Relaxed structures: Fm-3m Yb(110) on P-4m2 CdZnTe2(100) [zincblende (110)]

3 cells of Yb(110) on 2 of CdZnTe2(100), with [1-1-2] along [001]; the film is strained by −2.6% and −4.4% in the plane and +1.9% along its normal. The learned potential PET-MAD placed the film on the substrate, for up to three pairs of terminations. DFT then relaxed up to 6 Å on each side of the interface, with the rest of the substrate held and the rest of the film rigid, and the same atoms of each slab alone.

The interface (Cd10Te20Yb21Zn10), relaxed in r2SCAN+rVV10:
61
Lattice="0 6.3806 0 -8.861 0 0 0 0 48" pbc="T T F"
Te -4.432 1.645 6.892
Te -0.002 1.645 6.892
Zn -6.649 2.778 7.681
Zn -2.219 2.778 7.681
Cd -8.86 0.088 9.236
Cd -4.429 0.088 9.236
Te -6.646 4.718 9.406
Te -2.216 4.718 9.406
Te -4.431 1.727 11.561
Te 0 1.727 11.561
Zn -6.646 3.19 11.561
Zn -2.215 3.19 11.561
Cd -4.431 0 13.776
Cd 0 0 13.776
Te -6.646 4.653 13.776
Te -2.215 4.653 13.776
Te -4.431 1.727 15.992
Te 0 1.727 15.992
Zn -6.646 3.19 15.992
Zn -2.215 3.19 15.992
Cd -4.431 0 18.207
Cd 0 0 18.207
Te -6.646 4.653 18.207
Te -2.215 4.653 18.207
Te -4.431 1.727 20.422
Te 0 1.727 20.422
Zn -6.646 3.19 20.422
Zn -2.215 3.19 20.422
Te -2.208 4.636 22.584
Te -6.658 4.73 22.579
Cd -4.391 0.022 22.691
Cd -0.044 0.053 22.711
Zn -6.649 2.968 24.454
Zn -2.223 3.095 24.743
Te -4.482 1.619 25.026
Te -8.831 1.636 25.06
Te -2.337 4.87 26.594
Yb -6.626 1.145 27.332
Te -6.561 4.369 27.798
Cd -3.451 2.214 28.238
Cd -0.895 0.441 28.348
Yb -0.541 3.548 28.704
Yb -3.923 5.506 29.086
Yb -5.499 2.827 30.568
Yb -7.758 5.89 30.619
Yb -2.156 1.394 30.957
Yb -2.12 4.514 32.358
Yb -5.055 0.058 32.697
Yb -8.107 2.418 32.705
Yb -2.127 1.246 34.349
Yb -5.08 3.373 34.349
Yb -8.034 5.5 34.349
Yb -5.082 0.18 36.392
Yb -8.036 2.307 36.392
Yb -2.128 4.433 36.392
Yb -2.13 1.24 38.353
Yb -5.084 3.366 38.353
Yb -8.038 5.493 38.353
Yb -5.082 0.174 40.414
Yb -8.036 2.301 40.414
Yb -2.128 4.428 40.414

The strained slab of Fm-3m Yb(110) alone (Yb21), relaxed in r2SCAN+rVV10:
21
Lattice="0 6.3806 0 -8.861 0 0 0 0 25.6" pbc="T T F"
Yb -5.091 0.157 7.294
Yb -8.04 2.29 7.297
Yb -2.128 4.424 7.295
Yb -2.134 1.229 9.185
Yb -5.087 3.352 9.185
Yb -8.04 5.481 9.188
Yb -5.088 0.164 10.989
Yb -8.041 2.292 10.99
Yb -2.134 4.419 10.989
Yb -2.134 1.229 12.804
Yb -5.088 3.356 12.804
Yb -8.041 5.483 12.804
Yb -5.089 0.163 14.848
Yb -8.043 2.289 14.848
Yb -2.135 4.416 14.848
Yb -2.137 1.223 16.809
Yb -5.091 3.349 16.809
Yb -8.045 5.476 16.809
Yb -5.089 0.157 18.87
Yb -8.043 2.284 18.87
Yb -2.135 4.411 18.87

The interface (Cd10Te20Yb21Zn10), relaxed in r2SCAN+rVV10:
61
Lattice="0 6.3806 0 -8.861 0 0 0 0 48" pbc="T T F"
Te -6.65 4.465 6.971
Te -2.219 4.465 6.971
Cd -4.434 5.92 7.69
Cd -0.004 5.92 7.69
Te -4.434 1.747 9.336
Te -0.003 1.747 9.336
Zn -6.648 3.23 9.277
Zn -2.218 3.23 9.277
Cd -4.431 0 11.54
Cd 0 0 11.54
Te -6.646 4.653 11.54
Te -2.215 4.653 11.54
Te -4.431 1.727 13.756
Te 0 1.727 13.756
Zn -6.646 3.19 13.756
Zn -2.215 3.19 13.756
Cd -4.431 0 15.971
Cd 0 0 15.971
Te -6.646 4.653 15.971
Te -2.215 4.653 15.971
Te -4.431 1.727 18.186
Te 0 1.727 18.186
Zn -6.646 3.19 18.186
Zn -2.215 3.19 18.186
Cd -4.431 0 20.401
Cd 0 0 20.401
Te -6.646 4.653 20.401
Te -2.215 4.653 20.401
Te -4.461 1.697 22.628
Te -0.009 1.726 22.632
Zn -2.247 3.162 22.61
Zn -6.666 3.216 22.657
Cd -4.428 6.165 24.72
Cd -8.805 6.346 24.765
Te -2.133 4.546 24.877
Te -6.688 4.512 24.975
Te -4.434 1.719 26.797
Te -0.159 1.032 27.526
Zn -2.504 3.42 27.456
Yb -8.444 4.191 27.714
Zn -5.36 4.221 28.362
Yb -2.888 6.104 28.53
Yb -6.237 1.078 29.048
Yb -3.321 2.993 30.365
Yb -0.346 0.711 30.724
Yb -6.437 4.603 30.95
Yb -3.486 6.136 32.377
Yb -0.587 3.902 32.574
Yb -6.416 1.684 32.673
Yb -0.582 0.757 34.326
Yb -3.536 2.884 34.326
Yb -6.49 5.011 34.326
Yb -6.491 1.818 36.37
Yb -0.584 3.945 36.37
Yb -3.538 6.071 36.37
Yb -0.586 0.751 38.33
Yb -3.54 2.878 38.33
Yb -6.493 5.005 38.33
Yb -6.491 1.812 40.391
Yb -0.584 3.939 40.391
Yb -3.538 6.066 40.391
